Relaxed structures: P63/mmc C(0001) on I4/mmm Ba2PbO4(001)

14 cells of C(0001) on 4 of Ba2PbO4(001), with [1-100] along [010]; the film is strained by +1.3% and +0.3% in the plane and +0.3% along its normal. The learned potential PET-MAD placed the film on the substrate, for up to three pairs of terminations. DFT then relaxed up to 6 Å on each side of the interface, with the rest of the substrate held and the rest of the film rigid, and the same atoms of each slab alone.

The interface (Ba24C112O48Pb12), relaxed in r2SCAN+rVV10:
196
Lattice="4.3103 0 0 0 17.2413 0 0 0 44.8" pbc="T T F"
O 4.304 0.004 6.899
O 4.304 4.314 6.899
O 4.304 8.624 6.899
O 4.304 12.935 6.899
Ba 2.155 2.153 7.117
Ba 2.155 6.463 7.117
Ba 2.155 10.774 7.117
Ba 2.155 15.084 7.117
Pb 4.308 0.002 9.026
O 4.3 2.157 9.016
O 2.152 4.306 9.018
Pb 4.308 4.312 9.026
O 4.3 6.467 9.016
O 2.152 8.616 9.018
Pb 4.308 8.623 9.026
O 4.3 10.777 9.016
O 2.152 12.927 9.018
Pb 4.308 12.933 9.026
O 4.3 15.088 9.016
O 2.152 17.237 9.018
Ba 2.148 2.151 10.949
Ba 2.148 6.462 10.949
Ba 2.148 10.772 10.949
Ba 2.148 15.082 10.949
O 4.309 0.007 11.183
O 4.309 4.317 11.183
O 4.309 8.628 11.183
O 4.309 12.938 11.183
O 2.155 2.155 13.482
O 2.155 6.466 13.482
O 2.155 10.776 13.482
O 2.155 15.086 13.482
Ba 0 0 13.726
Ba 0 4.31 13.726
Ba 0 8.621 13.726
Ba 0 12.931 13.726
O 2.155 0 15.643
O 0 2.155 15.643
Pb 2.155 2.155 15.643
O 2.155 4.31 15.643
O 0 6.466 15.643
Pb 2.155 6.466 15.643
O 2.155 8.621 15.643
O 0 10.776 15.643
Pb 2.155 10.776 15.643
O 2.155 12.931 15.643
O 0 15.086 15.643
Pb 2.155 15.086 15.643
Ba 0 0 17.56
Ba 0 4.31 17.56
Ba 0 8.621 17.56
Ba 0 12.931 17.56
O 2.155 2.155 17.804
O 2.155 6.466 17.804
O 2.155 10.776 17.804
O 2.155 15.086 17.804
O 4.306 0.025 20.128
O 4.306 4.284 20.128
O 4.309 8.62 20.113
O 4.309 12.933 20.113
Ba 2.151 10.776 20.347
Ba 2.15 2.155 20.361
Ba 2.15 6.46 20.355
Ba 2.15 15.091 20.356
O 2.148 0.002 22.301
Pb 4.301 -0.001 22.298
O 4.296 2.156 22.344
O 2.148 4.308 22.3
Pb 4.301 4.31 22.298
O 4.3 6.465 22.27
O 2.151 8.621 22.28
Pb 4.305 8.62 22.276
O 4.302 10.776 22.274
O 2.151 12.93 22.28
Pb 4.305 12.931 22.276
O 4.3 15.086 22.271
Ba 2.143 10.772 24.146
Ba 2.124 2.151 24.186
Ba 2.133 6.474 24.167
Ba 2.133 15.069 24.167
O 0.009 4.348 24.422
O 0.011 8.629 24.397
O 0.011 12.928 24.397
O 0.009 17.208 24.424
C 0.379 2.157 27.446
C 1.099 0.925 27.451
C 2.535 0.921 27.452
C 3.255 2.155 27.451
C 1.101 3.389 27.45
C 2.536 3.389 27.452
C 0.381 4.62 27.454
C 3.261 4.616 27.452
C 1.101 5.85 27.461
C 2.538 5.846 27.463
C 0.381 7.081 27.455
C 3.259 7.079 27.458
C 1.102 8.311 27.456
C 2.535 8.309 27.456
C 0.38 9.541 27.458
C 3.259 9.538 27.459
C 1.099 10.774 27.468
C 2.537 10.769 27.47
C 0.379 12.006 27.458
C 3.258 12.002 27.458
C 1.104 13.236 27.457
C 2.538 13.235 27.457
C 0.381 14.467 27.457
C 3.257 14.469 27.458
C 1.098 15.702 27.461
C 2.536 15.702 27.464
C 0.38 16.934 27.453
C 3.26 16.932 27.453
C 2.601 0.92 30.818
C 4.035 0.923 30.813
C 0.446 2.155 30.817
C 1.88 2.152 30.814
C 2.603 3.382 30.816
C 4.037 3.387 30.817
C 0.448 4.618 30.818
C 1.882 4.613 30.816
C 2.602 5.844 30.821
C 4.035 5.848 30.816
C 0.448 7.078 30.82
C 1.882 7.076 30.817
C 2.604 8.306 30.818
C 4.038 8.31 30.821
C 0.447 9.542 30.82
C 1.882 9.537 30.82
C 2.6 10.77 30.822
C 4.035 10.774 30.818
C 0.447 12.005 30.823
C 1.882 12.003 30.817
C 2.603 13.235 30.821
C 4.037 13.237 30.818
C 0.445 14.471 30.817
C 1.879 14.465 30.819
C 2.601 15.696 30.817
C 4.035 15.704 30.817
C 0.448 16.934 30.819
C 1.881 16.929 30.813
C 1.01 0.918 34.213
C 2.446 0.918 34.213
C 0.29 2.149 34.213
C 3.166 2.149 34.213
C 1.01 3.381 34.213
C 2.446 3.381 34.213
C 0.29 4.612 34.213
C 3.166 4.612 34.213
C 1.01 5.844 34.213
C 2.446 5.844 34.213
C 0.29 7.075 34.213
C 3.166 7.075 34.213
C 1.01 8.307 34.213
C 2.446 8.307 34.213
C 0.29 9.538 34.213
C 3.166 9.539 34.213
C 1.01 10.77 34.213
C 2.446 10.77 34.213
C 0.29 12.001 34.213
C 3.166 12.002 34.213
C 1.01 13.233 34.213
C 2.446 13.233 34.213
C 0.29 14.465 34.213
C 3.166 14.465 34.213
C 1.01 15.696 34.213
C 2.446 15.696 34.213
C 0.29 16.927 34.213
C 3.166 16.928 34.213
C 2.399 0.908 37.716
C 3.834 0.908 37.716
C 0.244 2.14 37.716
C 1.679 2.14 37.716
C 2.399 3.371 37.716
C 3.834 3.371 37.716
C 0.244 4.603 37.716
C 1.679 4.603 37.716
C 2.399 5.834 37.716
C 3.834 5.834 37.716
C 0.244 7.066 37.716
C 1.679 7.066 37.716
C 2.399 8.297 37.716
C 3.834 8.297 37.716
C 0.244 9.529 37.716
C 1.679 9.529 37.716
C 2.399 10.76 37.716
C 3.834 10.76 37.716
C 0.244 11.992 37.716
C 1.679 11.992 37.716
C 2.399 13.223 37.716
C 3.834 13.223 37.716
C 0.244 14.455 37.716
C 1.679 14.455 37.716
C 2.399 15.687 37.716
C 3.834 15.686 37.716
C 0.244 16.918 37.716
C 1.679 16.918 37.716

The strained slab of P63/mmc C(0001) alone (C112), relaxed in r2SCAN+rVV10:
112
Lattice="4.3103 0 0 0 17.2413 0 0 0 24" pbc="T T F"
C 1.038 0.921 6.898
C 2.472 0.923 6.898
C 0.315 2.152 6.897
C 3.192 2.156 6.898
C 1.037 3.383 6.898
C 2.471 3.387 6.898
C 0.317 4.616 6.898
C 3.193 4.618 6.898
C 1.038 5.848 6.898
C 2.471 5.848 6.897
C 0.313 7.078 6.897
C 3.19 7.081 6.898
C 1.039 8.307 6.898
C 2.472 8.315 6.897
C 0.318 9.54 6.897
C 3.194 9.545 6.898
C 1.036 10.773 6.898
C 2.47 10.775 6.897
C 0.316 12.005 6.897
C 3.193 12.005 6.898
C 1.039 13.236 6.898
C 2.473 13.238 6.897
C 0.316 14.467 6.897
C 3.193 14.47 6.898
C 1.038 15.699 6.898
C 2.471 15.701 6.897
C 0.316 16.93 6.897
C 3.192 16.933 6.898
C 2.558 0.922 10.31
C 3.992 0.924 10.309
C 0.404 2.155 10.31
C 1.838 2.154 10.311
C 2.554 3.388 10.31
C 3.988 3.384 10.31
C 0.395 4.618 10.31
C 1.829 4.617 10.311
C 2.553 5.847 10.31
C 3.987 5.851 10.31
C 0.401 7.08 10.311
C 1.835 7.081 10.31
C 2.558 8.311 10.311
C 3.993 8.313 10.311
C 0.404 9.543 10.31
C 1.839 9.544 10.311
C 2.558 10.777 10.31
C 3.992 10.774 10.311
C 0.398 12.008 10.311
C 1.832 12.006 10.31
C 2.552 13.239 10.31
C 3.986 13.239 10.31
C 0.398 14.469 10.31
C 1.832 14.471 10.311
C 2.557 15.7 10.31
C 3.991 15.703 10.31
C 0.403 16.934 10.311
C 1.837 16.932 10.31
C 1.097 0.927 13.727
C 2.532 0.927 13.727
C 0.377 2.159 13.727
C 3.252 2.159 13.727
C 1.097 3.39 13.727
C 2.532 3.39 13.727
C 0.377 4.622 13.727
C 3.252 4.622 13.727
C 1.097 5.853 13.727
C 2.532 5.853 13.727
C 0.377 7.085 13.727
C 3.252 7.085 13.727
C 1.097 8.316 13.727
C 2.532 8.316 13.727
C 0.377 9.548 13.727
C 3.252 9.548 13.727
C 1.097 10.779 13.727
C 2.532 10.779 13.727
C 0.377 12.011 13.727
C 3.252 12.011 13.727
C 1.097 13.242 13.727
C 2.532 13.242 13.727
C 0.377 14.474 13.727
C 3.252 14.474 13.727
C 1.097 15.706 13.727
C 2.532 15.705 13.727
C 0.377 16.937 13.727
C 3.252 16.937 13.727
C 2.485 0.918 17.23
C 3.921 0.918 17.23
C 0.33 2.149 17.23
C 1.766 2.149 17.23
C 2.485 3.381 17.23
C 3.921 3.381 17.23
C 0.33 4.612 17.23
C 1.766 4.612 17.23
C 2.485 5.844 17.23
C 3.921 5.844 17.23
C 0.33 7.075 17.23
C 1.766 7.075 17.23
C 2.485 8.307 17.23
C 3.921 8.307 17.23
C 0.33 9.538 17.23
C 1.766 9.538 17.23
C 2.485 10.77 17.23
C 3.921 10.77 17.23
C 0.33 12.001 17.23
C 1.766 12.001 17.23
C 2.485 13.233 17.23
C 3.921 13.233 17.23
C 0.33 14.464 17.23
C 1.766 14.464 17.23
C 2.485 15.696 17.23
C 3.921 15.696 17.23
C 0.33 16.927 17.23
C 1.766 16.927 17.23
